Relaxed structures from a DFT study of these cases:
- a 2-atom Ni cluster on monolayer MoSe2
- a single Ni adatom on monolayer MoSe2
- a 3-atom Ni cluster on monolayer MoSe2
- a 4-atom Ni cluster on monolayer MoSe2
- a 5-atom Ni cluster on monolayer MoSe2
- a 6-atom Ni cluster on monolayer MoSe2

They can include metastable forms and reference structures, such as a clean host or a free molecule. Learned potentials proposed many of the starting structures, and made any amorphous part.

A slab (Mo16NiSe32), relaxed in r2SCAN+rVV10:
49
Lattice="13.2152 0 0 6.6076 11.4447 0 0 0 21.8" pbc="T T F"
Se 1.655 0.955 1.989
Se 4.953 0.955 1.989
Se 8.26 0.96 1.986
Se 11.563 0.96 1.986
Se 3.304 3.812 1.989
Se 6.609 3.815 1.997
Se 9.911 3.834 2.034
Se 13.214 3.815 1.997
Se 4.961 6.674 1.986
Se 8.276 6.666 2.034
Se 11.546 6.666 2.034
Se 14.862 6.674 1.986
Se 6.612 9.534 1.986
Se 9.911 9.536 1.997
Se 13.211 9.534 1.986
Se 16.519 9.537 1.986
Mo -0.001 -0.001 3.64
Mo 6.608 -0.001 3.64
Mo 9.911 0.001 3.643
Mo 3.304 5.723 3.64
Mo 4.956 8.583 3.643
Mo 14.866 8.583 3.643
Mo 3.304 0.001 3.651
Mo 1.653 2.86 3.651
Mo 4.955 2.861 3.651
Mo 8.243 2.854 3.659
Mo 11.58 2.854 3.659
Mo 6.593 5.711 3.659
Mo 9.911 5.722 3.696
Mo 13.23 5.711 3.659
Mo 8.262 8.602 3.659
Mo 11.561 8.602 3.659
Se 8.253 0.937 5.303
Se 11.57 0.937 5.303
Se 1.65 0.953 5.302
Se 4.957 0.953 5.302
Se 3.304 3.817 5.302
Se 6.598 3.809 5.317
Se 13.225 3.81 5.317
Se 4.938 6.678 5.303
Se 14.885 6.678 5.303
Se 9.912 9.548 5.317
Se 16.519 9.537 5.298
Se 6.597 9.552 5.303
Se 13.226 9.552 5.303
Se 9.912 3.705 5.38
Se 8.165 6.731 5.38
Se 11.658 6.731 5.38
Ni 9.911 5.722 6.278

A slab (Mo16NiSe32), relaxed in PBEsol:
49
Lattice="13.0708 0 0 6.5354 11.3196 0 0 0 21.5617" pbc="T T F"
Se 1.636 0.945 1.941
Se 4.899 0.945 1.941
Se 8.17 0.95 1.94
Se 11.436 0.95 1.94
Se 3.268 3.77 1.941
Se 13.068 3.775 1.95
Se 4.908 6.6 1.94
Se 14.699 6.6 1.94
Se 6.541 9.429 1.94
Se 9.803 9.43 1.95
Se 13.066 9.429 1.94
Se 16.338 9.433 1.939
Se 6.538 3.775 1.95
Se 9.803 3.796 1.992
Se 8.189 6.592 1.992
Se 11.417 6.592 1.992
Mo -0.001 -0.001 3.599
Mo 3.268 0 3.609
Mo 6.536 -0.001 3.599
Mo 9.803 0.001 3.602
Mo 1.634 2.83 3.609
Mo 4.901 2.83 3.609
Mo 8.152 2.822 3.62
Mo 11.454 2.822 3.62
Mo 6.52 5.649 3.62
Mo 13.086 5.649 3.62
Mo 3.268 5.661 3.599
Mo 4.903 8.489 3.602
Mo 8.171 8.508 3.62
Mo 11.435 8.508 3.62
Mo 14.704 8.489 3.602
Mo 9.803 5.66 3.665
Se 1.632 0.942 5.267
Se 4.903 0.942 5.267
Se 8.162 0.925 5.27
Se 11.444 0.925 5.27
Se 9.803 3.653 5.345
Se 3.268 3.775 5.267
Se 6.526 3.768 5.284
Se 13.08 3.768 5.284
Se 4.882 6.606 5.27
Se 14.724 6.606 5.27
Se 8.065 6.663 5.345
Se 11.541 6.663 5.345
Se 6.523 9.448 5.27
Se 9.803 9.444 5.284
Se 13.083 9.448 5.27
Se 16.338 9.433 5.264
Ni 9.803 5.66 6.252

A slab (Mo16NiSe32), relaxed in rev-vdW-DF2:
49
Lattice="13.2148 0 0 6.6074 11.4444 0 0 0 21.7994" pbc="T T F"
Se 1.654 0.955 1.972
Se 4.953 0.955 1.972
Se 8.26 0.96 1.97
Se 11.562 0.96 1.97
Se 3.304 3.812 1.972
Se 6.61 3.816 1.981
Se 9.911 3.836 2.024
Se 13.212 3.816 1.981
Se 4.962 6.673 1.97
Se 8.278 6.665 2.024
Se 11.544 6.665 2.024
Se 14.861 6.673 1.97
Se 6.613 9.533 1.97
Se 9.911 9.534 1.981
Se 13.209 9.533 1.97
Se 16.518 9.537 1.969
Mo -0.001 -0.001 3.639
Mo 3.304 0 3.649
Mo 6.608 -0.001 3.639
Mo 9.911 0.001 3.642
Mo 1.652 2.861 3.649
Mo 4.955 2.861 3.649
Mo 3.304 5.723 3.639
Mo 4.957 8.583 3.642
Mo 14.866 8.583 3.642
Mo 8.242 2.853 3.66
Mo 11.58 2.853 3.66
Mo 6.591 5.711 3.66
Mo 9.911 5.722 3.706
Mo 13.231 5.711 3.66
Mo 8.261 8.603 3.66
Mo 11.561 8.603 3.66
Se 8.252 0.935 5.319
Se 11.57 0.935 5.319
Se 1.65 0.953 5.316
Se 4.957 0.953 5.316
Se 3.304 3.816 5.316
Se 6.598 3.809 5.333
Se 13.225 3.809 5.333
Se 4.936 6.679 5.319
Se 14.887 6.679 5.319
Se 9.911 9.548 5.333
Se 16.518 9.537 5.313
Se 6.595 9.553 5.319
Se 13.228 9.553 5.319
Se 9.911 3.695 5.395
Se 8.156 6.736 5.395
Se 11.667 6.736 5.395
Ni 9.911 5.722 6.32

A slab (Mo16Ni2Se32), relaxed in r2SCAN+rVV10:
50
Lattice="13.2152 0 0 6.6076 11.4447 0 0 0 21.8" pbc="T T F"
Se 8.247 0.959 1.947
Se 9.902 3.825 1.948
Se 11.571 6.653 1.94
Se 14.883 6.664 1.941
Se 13.237 9.542 1.938
Se 4.922 0.944 1.993
Se 11.589 0.939 2.03
Se 3.297 3.798 1.981
Se 6.59 3.83 1.973
Se 13.225 3.793 1.964
Se 4.971 6.688 1.984
Se 8.246 6.71 1.995
Se 16.546 9.539 1.964
Se 1.628 0.903 2.124
Se 9.915 9.536 2.05
Se 6.638 9.583 2.123
Mo 6.605 0.002 3.612
Mo 4.953 2.857 3.639
Mo 8.252 2.865 3.609
Mo 11.55 2.897 3.623
Mo 3.305 5.72 3.62
Mo 6.611 5.726 3.647
Mo 9.907 5.725 3.613
Mo 13.228 5.712 3.605
Mo 11.622 8.549 3.599
Mo 14.883 8.576 3.601
Mo 16.48 11.438 3.622
Mo 14.854 2.88 3.662
Mo 8.306 8.568 3.717
Mo 18.148 8.584 3.663
Mo 9.95 11.411 3.718
Mo 13.17 0.024 3.779
Se 4.994 0.958 5.315
Se 8.226 0.964 5.269
Se 11.37 1.066 5.349
Se 3.317 3.842 5.29
Se 6.613 3.807 5.285
Se 9.886 3.841 5.269
Se 13.192 3.843 5.289
Se 8.279 6.646 5.318
Se 11.593 6.641 5.257
Se 4.935 6.652 5.291
Se 14.867 6.677 5.26
Se 13.261 9.528 5.255
Se 16.48 9.542 5.287
Se 10.165 9.395 5.434
Se 1.685 1.174 5.573
Se 6.435 9.4 5.573
Ni 8.336 10.448 5.711
Ni 13.026 0.111 6.384

A slab (Mo16Ni2Se32), relaxed in r2SCAN+rVV10:
50
Lattice="13.2152 0 0 6.6076 11.4447 0 0 0 21.8" pbc="T T F"
Se 1.633 0.941 2.023
Se 4.956 0.947 1.982
Se 8.278 0.941 2.023
Se 3.3 3.807 1.978
Se 6.611 3.808 1.978
Se 9.909 3.813 1.978
Se 13.217 3.813 1.978
Se 4.956 6.682 1.974
Se 8.259 6.682 1.974
Se 11.563 6.682 1.975
Se 14.868 6.682 1.974
Se 9.911 9.538 1.987
Se 13.216 9.538 1.987
Se 6.606 9.554 2.028
Se 16.52 9.554 2.028
Se 11.563 0.937 2.062
Mo 4.956 2.858 3.637
Mo 3.304 5.721 3.629
Mo 6.607 5.721 3.629
Mo 9.909 5.724 3.631
Mo 13.217 5.724 3.631
Mo 11.563 8.584 3.645
Mo 8.263 2.875 3.65
Mo 11.563 2.906 3.653
Mo 14.864 2.875 3.65
Mo 4.956 8.566 3.659
Mo 8.277 8.575 3.651
Mo 14.849 8.575 3.651
Mo 6.622 11.434 3.693
Mo 9.922 11.435 3.65
Mo 13.204 11.435 3.65
Mo 16.505 11.434 3.693
Se 4.956 0.956 5.302
Se 3.312 3.827 5.294
Se 6.599 3.827 5.294
Se 9.901 3.845 5.304
Se 13.225 3.845 5.304
Se 4.955 6.642 5.295
Se 8.265 6.66 5.292
Se 11.563 6.674 5.289
Se 14.861 6.66 5.292
Se 9.919 9.531 5.308
Se 13.207 9.531 5.308
Se 1.745 1.002 5.376
Se 8.167 1.001 5.376
Se 11.563 1.092 5.419
Se 6.616 9.423 5.375
Se 16.51 9.423 5.375
Ni 6.611 11.422 6.312
Ni 16.516 11.422 6.312

A slab (Mo16Ni2Se32, net moment 2 μB), relaxed in r2SCAN+rVV10:
50
Lattice="13.2152 0 0 6.6076 11.4447 0 0 0 21.8" pbc="T T F"
Se 1.653 0.987 2.046
Se 4.954 0.955 1.992
Se 8.26 0.952 1.983
Se 11.566 0.955 1.991
Se 3.275 3.798 2.046
Se 6.599 3.812 1.987
Se 9.92 3.812 1.988
Se 13.245 3.799 2.046
Se 4.949 6.67 1.987
Se 8.26 6.676 1.988
Se 11.571 6.671 1.987
Se 14.867 6.674 1.992
Se 6.609 9.546 1.988
Se 9.911 9.546 1.987
Se 13.216 9.538 1.984
Se 16.518 9.538 1.983
Mo 9.91 -0.001 3.644
Mo 8.259 2.86 3.638
Mo 6.604 5.721 3.643
Mo 9.914 5.721 3.644
Mo 8.259 8.586 3.644
Mo 11.563 8.584 3.638
Mo 14.867 8.585 3.644
Mo 18.169 8.584 3.638
Mo 13.217 11.443 3.644
Mo 4.966 2.844 3.657
Mo 11.552 2.844 3.657
Mo 1.651 2.861 3.74
Mo 13.224 5.741 3.657
Mo 16.509 5.74 3.657
Mo 9.932 11.442 3.657
Mo 19.803 11.443 3.657
Se 4.971 0.945 5.32
Se 11.549 0.945 5.319
Se 8.26 0.953 5.297
Se 6.624 3.815 5.301
Se 9.896 3.815 5.301
Se 4.963 6.69 5.301
Se 8.259 6.676 5.297
Se 11.555 6.691 5.303
Se 14.867 6.694 5.32
Se 6.6 9.523 5.301
Se 9.92 9.522 5.303
Se 13.216 9.538 5.298
Se 16.518 9.538 5.297
Se 1.653 0.844 5.381
Se 3.398 3.869 5.381
Se 13.121 3.871 5.381
Ni 1.651 2.861 6.428
Ni 14.863 2.864 8.596

A slab (Mo16Ni2Se32), relaxed in r2SCAN+rVV10:
50
Lattice="13.2152 0 0 6.6076 11.4447 0 0 0 21.8" pbc="T T F"
Se 4.939 1.013 1.924
Se 8.277 1.013 1.924
Se 11.499 6.716 1.941
Se 14.931 6.715 1.944
Se 6.607 9.52 1.937
Se 9.884 9.556 1.898
Se 13.215 9.58 1.892
Se 16.546 9.556 1.899
Se 1.622 0.955 1.959
Se 11.593 0.956 1.961
Se 6.607 3.831 1.979
Se 4.948 6.651 1.971
Se 8.267 6.651 1.971
Se 3.212 3.819 2.111
Se 10.003 3.818 2.11
Se 13.215 3.867 2.32
Mo 6.607 0.039 3.554
Mo 4.957 2.868 3.636
Mo 8.257 2.869 3.635
Mo 6.607 5.738 3.64
Mo 4.958 8.575 3.594
Mo 8.257 8.576 3.594
Mo 11.54 8.649 3.555
Mo 14.889 8.649 3.556
Mo 6.608 11.391 3.631
Mo 9.91 11.436 3.572
Mo 16.52 11.436 3.573
Mo 9.876 5.793 3.719
Mo 16.557 5.794 3.721
Mo 13.212 6.1 3.664
Mo 1.673 2.654 3.809
Mo 11.541 2.658 3.809
Ni 11.923 4.756 5.074
Ni 14.508 4.758 5.053
Se 4.967 0.938 5.241
Se 8.247 0.938 5.241
Se 9.91 9.562 5.229
Se 13.215 9.606 5.197
Se 16.52 9.561 5.23
Se 6.607 3.816 5.288
Se 5.003 6.722 5.323
Se 8.215 6.721 5.321
Se 6.607 9.486 5.264
Se 1.704 0.734 5.351
Se 11.512 0.737 5.351
Se 3.386 3.798 5.409
Se 9.829 3.799 5.408
Se 11.475 6.941 5.421
Se 14.955 6.94 5.422
Se 13.218 3.114 5.837

A slab (Mo16Ni2Se32), relaxed in r2SCAN+rVV10:
50
Lattice="13.2152 0 0 6.6076 11.4447 0 0 0 21.8" pbc="T T F"
Se 8.279 0.957 1.935
Se 9.903 3.819 1.946
Se 11.555 6.681 1.947
Se 13.222 9.519 1.934
Se 16.536 9.528 1.933
Se 4.96 0.951 2.047
Se 11.596 0.956 1.966
Se 6.572 3.805 1.989
Se 13.237 3.802 2.034
Se 14.882 6.646 1.966
Se 4.944 6.651 1.98
Se 8.243 6.685 1.97
Se 6.623 9.56 1.979
Se 9.902 9.572 1.99
Se 1.682 0.999 2.133
Se 3.28 3.766 2.133
Mo 8.258 2.864 3.608
Mo 11.524 2.854 3.627
Mo 6.605 5.718 3.637
Mo 9.905 5.726 3.609
Mo 13.201 5.76 3.627
Mo 4.959 8.582 3.61
Mo 8.261 8.588 3.637
Mo 11.561 8.584 3.608
Mo 14.881 8.573 3.595
Mo 13.274 11.41 3.6
Mo 16.535 11.438 3.596
Mo 13.193 0 3.673
Mo 5 2.824 3.719
Mo 16.507 5.742 3.673
Mo 9.966 11.425 3.719
Mo 14.816 2.891 3.787
Se 8.308 0.945 5.252
Se 11.518 0.957 5.291
Se 6.649 3.82 5.315
Se 9.873 3.824 5.271
Se 4.976 6.711 5.289
Se 8.264 6.673 5.281
Se 11.536 6.704 5.27
Se 14.841 6.714 5.29
Se 6.588 9.503 5.29
Se 9.927 9.498 5.315
Se 13.247 9.5 5.253
Se 16.521 9.536 5.252
Se 5.205 0.809 5.433
Se 13.017 3.929 5.355
Se 1.472 0.816 5.586
Se 3.333 4.04 5.587
Ni 3.369 1.87 5.673
Ni 14.675 2.972 6.391

A slab (Mo16Ni2Se32), relaxed in PBEsol:
50
Lattice="13.0708 0 0 6.5354 11.3196 0 0 0 21.5617" pbc="T T F"
Se 8.187 0.949 1.884
Se 11.474 0.947 1.917
Se 6.495 3.761 1.947
Se 9.794 3.777 1.901
Se 4.889 6.575 1.933
Se 8.152 6.613 1.923
Se 11.429 6.609 1.9
Se 14.72 6.569 1.917
Se 13.075 9.415 1.885
Se 16.356 9.423 1.879
Se 6.553 9.457 1.934
Se 9.793 9.474 1.947
Se 4.904 0.942 2.005
Se 13.099 3.757 1.992
Se 1.666 0.991 2.091
Se 3.242 3.722 2.091
Mo 14.72 8.479 3.548
Mo 16.355 11.312 3.549
Mo 13.047 0 3.633
Mo 8.166 2.831 3.568
Mo 11.398 2.822 3.587
Mo 6.533 5.654 3.597
Mo 9.796 5.664 3.567
Mo 13.058 5.697 3.587
Mo 16.326 5.681 3.634
Mo 4.902 8.489 3.565
Mo 8.173 8.494 3.598
Mo 11.434 8.492 3.568
Mo 13.134 11.283 3.558
Mo 4.94 2.79 3.687
Mo 9.857 11.306 3.687
Mo 14.656 2.858 3.756
Se 8.223 0.935 5.217
Se 9.764 3.784 5.236
Se 8.175 6.6 5.249
Se 11.408 6.632 5.237
Se 13.105 9.391 5.217
Se 16.338 9.433 5.215
Se 11.387 0.947 5.256
Se 6.578 3.779 5.284
Se 12.861 3.894 5.319
Se 4.924 6.641 5.255
Se 14.677 6.645 5.256
Se 6.513 9.394 5.254
Se 9.82 9.393 5.284
Se 5.172 0.787 5.403
Se 1.442 0.794 5.55
Ni 3.339 1.845 5.645
Se 3.301 4.014 5.551
Ni 14.507 2.944 6.364

A slab (Mo16Ni2Se32), relaxed in rev-vdW-DF2:
50
Lattice="13.2148 0 0 6.6074 11.4444 0 0 0 21.7994" pbc="T T F"
Se 8.277 0.959 1.916
Se 11.599 0.957 1.948
Se 9.902 3.818 1.93
Se 14.882 6.643 1.948
Se 11.556 6.682 1.93
Se 13.219 9.519 1.916
Se 16.535 9.527 1.911
Se 4.96 0.951 2.034
Se 6.57 3.804 1.975
Se 13.24 3.8 2.023
Se 4.943 6.649 1.963
Se 8.242 6.686 1.952
Se 6.625 9.561 1.963
Se 9.902 9.575 1.975
Se 1.682 1 2.125
Se 3.279 3.765 2.126
Mo 8.256 2.864 3.607
Mo 11.523 2.854 3.627
Mo 6.606 5.717 3.636
Mo 9.904 5.726 3.606
Mo 13.201 5.761 3.627
Mo 4.956 8.582 3.605
Mo 8.263 8.587 3.636
Mo 11.559 8.585 3.608
Mo 14.882 8.573 3.59
Mo 13.278 11.408 3.599
Mo 16.535 11.437 3.59
Mo 13.189 -0.001 3.674
Mo 4.999 2.821 3.724
Mo 16.507 5.745 3.674
Mo 9.967 11.426 3.724
Mo 14.815 2.891 3.798
Se 8.313 0.945 5.266
Se 11.512 0.957 5.305
Se 6.65 3.821 5.333
Se 9.871 3.826 5.285
Se 4.979 6.715 5.303
Se 8.265 6.672 5.296
Se 11.533 6.705 5.285
Se 14.838 6.718 5.305
Se 6.586 9.497 5.303
Se 9.927 9.498 5.333
Se 13.249 9.495 5.265
Se 16.519 9.536 5.265
Se 13.007 3.935 5.369
Se 5.222 0.8 5.453
Se 1.462 0.802 5.603
Se 3.34 4.056 5.603
Ni 3.373 1.868 5.695
Ni 14.668 2.976 6.433

A slab (Mo16Ni2Se32, net moment 2 μB), relaxed in PBEsol:
50
Lattice="13.0708 0 0 6.5354 11.3196 0 0 0 21.5617" pbc="T T F"
Se 4.899 0.945 1.942
Se 8.169 0.941 1.933
Se 11.44 0.945 1.942
Se 6.524 3.77 1.941
Se 9.814 3.77 1.94
Se 4.893 6.595 1.941
Se 8.169 6.603 1.941
Se 11.445 6.595 1.941
Se 14.705 6.6 1.942
Se 6.538 9.444 1.94
Se 9.8 9.444 1.941
Se 13.072 9.434 1.933
Se 16.337 9.434 1.933
Se 1.634 0.985 2.005
Se 3.232 3.753 2.005
Se 13.107 3.752 2.005
Mo 3.29 0.004 3.618
Mo 6.537 -0.001 3.601
Mo 9.802 0 3.601
Mo 13.049 0.004 3.618
Mo 4.909 2.809 3.618
Mo 8.169 2.828 3.595
Mo 11.429 2.809 3.618
Mo 6.532 5.658 3.603
Mo 9.806 5.658 3.603
Mo 13.085 5.677 3.618
Mo 16.324 5.677 3.618
Mo 8.169 8.493 3.603
Mo 11.439 8.491 3.595
Mo 14.705 8.491 3.601
Mo 17.971 8.491 3.595
Mo 1.634 2.83 3.714
Se 4.919 0.933 5.29
Se 8.169 0.942 5.261
Se 11.419 0.933 5.29
Se 6.552 3.772 5.266
Se 9.786 3.772 5.266
Se 4.909 6.619 5.266
Se 8.169 6.603 5.263
Se 11.43 6.618 5.266
Se 14.705 6.624 5.29
Se 6.526 9.419 5.266
Se 9.812 9.419 5.266
Se 13.072 9.434 5.261
Se 16.337 9.434 5.261
Se 1.634 0.823 5.355
Se 3.372 3.834 5.355
Se 12.967 3.834 5.355
Ni 1.634 2.83 6.415
Ni 14.701 2.831 8.557

A slab (Mo16Ni2Se32, net moment 2 μB), relaxed in rev-vdW-DF2:
50
Lattice="13.2148 0 0 6.6074 11.4444 0 0 0 21.7994" pbc="T T F"
Se 1.652 0.993 2.034
Se 4.953 0.955 1.971
Se 8.259 0.952 1.966
Se 11.565 0.955 1.972
Se 3.27 3.795 2.034
Se 6.598 3.813 1.972
Se 9.92 3.813 1.971
Se 13.249 3.795 2.034
Se 4.949 6.668 1.972
Se 8.259 6.675 1.974
Se 11.569 6.669 1.971
Se 14.867 6.674 1.971
Se 6.61 9.546 1.971
Se 9.909 9.546 1.972
Se 13.216 9.537 1.965
Se 16.517 9.538 1.966
Mo 6.609 0 3.641
Mo 9.91 0 3.642
Mo 8.259 2.86 3.636
Mo 6.604 5.72 3.646
Mo 9.914 5.72 3.645
Mo 8.259 8.587 3.644
Mo 11.565 8.584 3.637
Mo 14.867 8.584 3.642
Mo 18.169 8.584 3.636
Mo 3.326 0.002 3.656
Mo 13.192 0.002 3.656
Mo 4.965 2.84 3.656
Mo 11.553 2.841 3.656
Mo 13.228 5.741 3.656
Mo 16.505 5.741 3.656
Mo 1.652 2.861 3.752
Se 4.972 0.944 5.338
Se 11.547 0.945 5.338
Se 8.259 0.952 5.311
Se 6.624 3.812 5.317
Se 9.895 3.812 5.317
Se 4.961 6.691 5.317
Se 8.259 6.676 5.314
Se 11.557 6.691 5.316
Se 14.866 6.695 5.338
Se 6.597 9.524 5.317
Se 9.921 9.524 5.316
Se 13.217 9.538 5.311
Se 16.517 9.538 5.311
Se 1.652 0.836 5.398
Se 3.406 3.874 5.399
Se 13.113 3.874 5.398
Ni 1.651 2.861 6.496
Ni 14.864 2.861 8.664

A slab (Mo16Ni3Se32), relaxed in r2SCAN+rVV10:
51
Lattice="13.2152 0 0 6.6076 11.4447 0 0 0 21.8" pbc="T T F"
Se 4.964 0.948 2.012
Se 8.251 0.948 2.012
Se 11.557 0.95 1.971
Se 1.659 0.95 1.972
Se 3.307 3.817 1.971
Se 6.607 3.815 1.981
Se 9.908 3.817 1.97
Se 13.216 3.823 1.972
Se 4.956 6.675 1.981
Se 8.258 6.675 1.98
Se 11.565 6.686 2.012
Se 14.866 6.687 2.012
Se 6.608 9.534 1.97
Se 9.921 9.533 2.012
Se 16.509 9.533 2.012
Se 13.216 9.537 2.083
Mo -0.001 -0.001 3.626
Mo 1.652 2.861 3.628
Mo 4.955 2.876 3.642
Mo 8.26 2.877 3.64
Mo 11.563 2.861 3.625
Mo 3.316 5.715 3.642
Mo 6.606 5.722 3.642
Mo 9.898 5.714 3.64
Mo 4.97 8.576 3.64
Mo 8.245 8.576 3.64
Mo 3.292 0.006 3.655
Mo 6.607 0.048 3.681
Mo 9.922 0.006 3.654
Mo 13.215 5.709 3.655
Mo 11.521 8.559 3.681
Mo 14.909 8.559 3.681
Se 1.627 0.968 5.29
Se 11.588 0.968 5.29
Se 3.302 3.814 5.291
Se 6.608 3.822 5.298
Se 9.915 3.813 5.29
Se 13.215 3.786 5.29
Se 4.962 6.673 5.299
Se 8.253 6.672 5.297
Se 6.608 9.541 5.29
Se 4.868 1.023 5.371
Se 8.349 1.023 5.369
Se 11.548 6.565 5.369
Se 14.883 6.565 5.371
Se 13.215 9.537 5.389
Se 9.808 9.579 5.369
Se 16.623 9.58 5.369
Ni 6.609 0.051 6.345
Ni 11.519 8.558 6.345
Ni 14.912 8.56 6.345

A slab (Mo16Ni3Se32), relaxed in r2SCAN+rVV10:
51
Lattice="13.2152 0 0 6.6076 11.4447 0 0 0 21.8" pbc="T T F"
Se 1.664 0.949 1.991
Se 11.563 0.944 1.971
Se 4.948 0.96 2.014
Se 8.247 0.961 1.997
Se 3.315 3.806 1.991
Se 6.601 3.834 2.034
Se 9.908 3.789 1.959
Se 13.225 3.809 1.971
Se 4.969 6.673 2.023
Se 8.242 6.687 2.039
Se 11.582 6.692 1.959
Se 14.873 6.682 1.969
Se 6.618 9.528 2.025
Se 9.893 9.535 2.033
Se 13.203 9.546 1.997
Se 16.516 9.539 1.982
Mo 9.909 0.002 3.64
Mo 13.218 0.023 3.641
Mo 1.654 2.859 3.643
Mo 11.566 2.853 3.623
Mo 9.969 5.686 3.602
Mo 13.222 5.724 3.622
Mo 16.498 5.709 3.639
Mo 14.863 8.584 3.64
Mo 3.294 0.006 3.674
Mo 6.602 0.003 3.661
Mo 4.946 2.867 3.675
Mo 8.268 2.867 3.659
Mo 6.595 5.715 3.694
Mo 8.26 8.598 3.695
Mo 11.562 8.574 3.659
Mo 18.149 8.595 3.66
Se 1.641 0.968 5.316
Se 4.955 0.955 5.325
Se 8.269 0.951 5.306
Se 11.559 0.969 5.293
Se 3.284 3.819 5.315
Se 9.943 3.801 5.292
Se 13.214 3.816 5.279
Se 8.393 6.598 5.324
Se 11.588 6.655 5.289
Se 14.852 6.672 5.291
Se 13.222 9.532 5.306
Se 16.49 9.555 5.305
Se 6.613 3.756 5.403
Se 4.859 6.713 5.353
Se 6.526 9.6 5.357
Se 9.966 9.565 5.4
Ni 6.629 5.832 6.416
Ni 8.178 8.513 6.412
Ni 6.863 7.499 8.014

A slab (Mo16Ni3Se32, net moment 2 μB), relaxed in r2SCAN+rVV10:
51
Lattice="13.2152 0 0 6.6076 11.4447 0 0 0 21.8" pbc="T T F"
Se 1.659 0.96 1.978
Se 4.956 0.962 1.989
Se 8.255 0.959 1.979
Se 11.562 0.957 2.007
Se 3.305 3.827 2.002
Se 6.608 3.827 2.002
Se 9.918 3.808 2.003
Se 13.208 3.81 2.002
Se 8.259 6.659 1.991
Se 11.564 6.665 1.989
Se 14.868 6.659 1.99
Se 6.58 9.518 2.022
Se 9.913 9.541 1.972
Se 13.213 9.54 1.971
Se 16.546 9.519 2.023
Se 4.956 6.707 2.051
Mo 0.017 0.008 3.636
Mo 3.302 0.001 3.641
Mo 6.608 0.001 3.64
Mo 9.893 0.007 3.638
Mo 8.278 8.566 3.629
Mo 11.563 8.584 3.63
Mo 14.846 8.566 3.629
Mo 1.651 2.859 3.651
Mo 4.956 2.866 3.654
Mo 8.26 2.858 3.652
Mo 11.563 2.864 3.673
Mo 6.626 5.729 3.67
Mo 9.912 5.717 3.654
Mo 13.214 5.718 3.655
Mo 16.5 5.729 3.669
Mo 18.17 8.592 3.723
Se 11.563 0.917 5.32
Se 1.66 0.958 5.303
Se 4.956 0.95 5.298
Se 8.25 0.958 5.305
Se 3.298 3.808 5.311
Se 6.615 3.807 5.313
Se 9.908 3.818 5.316
Se 13.219 3.818 5.315
Se 8.275 6.685 5.318
Se 11.563 6.682 5.299
Se 14.852 6.685 5.317
Se 9.924 9.532 5.289
Se 13.202 9.533 5.289
Se 4.956 6.609 5.394
Se 6.718 9.591 5.368
Se 16.407 9.591 5.368
Ni 18.17 8.648 6.413
Ni 18.208 10.862 7.149
Ni 18.158 9.195 8.637

A slab (Mo16Ni3Se32), relaxed in r2SCAN+rVV10:
51
Lattice="13.2152 0 0 6.6076 11.4447 0 0 0 21.8" pbc="T T F"
Se 1.658 0.963 1.97
Se 4.95 0.961 1.969
Se 8.27 0.96 2.042
Se 11.552 0.96 2.042
Se 3.302 3.817 1.991
Se 6.618 3.809 2.011
Se 9.912 3.803 2.042
Se 13.205 3.808 2.012
Se 4.953 6.675 1.991
Se 8.25 6.676 1.969
Se 11.573 6.675 1.969
Se 14.869 6.675 1.991
Se 6.602 9.528 1.969
Se 9.912 9.539 1.965
Se 13.221 9.529 1.968
Se 16.519 9.549 2.012
Mo 3.304 0.003 3.628
Mo 4.95 2.855 3.649
Mo 9.911 5.773 3.637
Mo 8.258 8.582 3.626
Mo 11.566 8.582 3.625
Mo 6.651 11.42 3.635
Mo 13.171 11.419 3.636
Mo 1.657 2.855 3.652
Mo 8.241 2.872 3.677
Mo 11.582 2.872 3.678
Mo 3.304 5.722 3.652
Mo 6.61 5.73 3.65
Mo 13.213 5.73 3.651
Mo 4.964 8.582 3.651
Mo 14.859 8.582 3.65
Mo 16.519 11.423 3.677
Se 1.676 0.943 5.297
Se 4.932 0.945 5.297
Se 3.305 3.812 5.306
Se 4.958 6.677 5.306
Se 8.255 6.703 5.297
Se 11.567 6.703 5.297
Se 14.865 6.677 5.306
Se 6.629 9.521 5.297
Se 9.912 9.536 5.276
Se 13.194 9.521 5.297
Se 8.139 0.884 5.373
Se 11.684 0.884 5.373
Se 6.533 3.858 5.383
Se 13.288 3.858 5.384
Se 9.911 3.954 5.373
Se 16.519 9.452 5.384
Ni 9.912 0.049 6.351
Ni 8.301 2.838 6.351
Ni 11.521 2.836 6.351

A slab (Mo16Ni3Se32, net moment 2 μB), relaxed in r2SCAN+rVV10:
51
Lattice="13.2152 0 0 6.6076 11.4447 0 0 0 21.8" pbc="T T F"
Se 1.666 0.947 1.994
Se 11.566 0.941 1.97
Se 4.945 0.96 2.019
Se 8.243 0.963 1.999
Se 3.316 3.805 1.994
Se 6.599 3.833 2.033
Se 9.906 3.787 1.955
Se 13.229 3.807 1.967
Se 4.968 6.673 2.022
Se 8.243 6.687 2.035
Se 11.584 6.695 1.955
Se 14.878 6.681 1.967
Se 6.617 9.527 2.024
Se 9.89 9.536 2.034
Se 13.199 9.547 1.998
Se 16.516 9.539 1.98
Mo 9.908 0.003 3.639
Mo 13.219 0.022 3.644
Mo 1.656 2.858 3.645
Mo 11.566 2.852 3.618
Mo 9.975 5.684 3.598
Mo 13.225 5.724 3.617
Mo 16.5 5.71 3.641
Mo 14.863 8.585 3.637
Mo 3.293 0.005 3.679
Mo 6.601 0.004 3.664
Mo 4.948 2.868 3.68
Mo 8.268 2.87 3.661
Mo 6.594 5.715 3.692
Mo 8.259 8.6 3.695
Mo 11.56 8.573 3.66
Mo 18.148 8.595 3.66
Se 1.639 0.969 5.321
Se 4.954 0.955 5.33
Se 8.268 0.953 5.308
Se 11.558 0.97 5.291
Se 3.284 3.82 5.318
Se 9.946 3.801 5.29
Se 13.212 3.817 5.277
Se 8.399 6.595 5.306
Se 11.593 6.653 5.288
Se 14.85 6.674 5.291
Se 13.221 9.53 5.307
Se 16.486 9.555 5.304
Se 6.613 3.762 5.408
Se 4.86 6.714 5.355
Se 6.522 9.599 5.359
Se 9.962 9.56 5.408
Ni 6.65 5.855 6.42
Ni 8.164 8.487 6.412
Ni 7.017 7.409 8.111
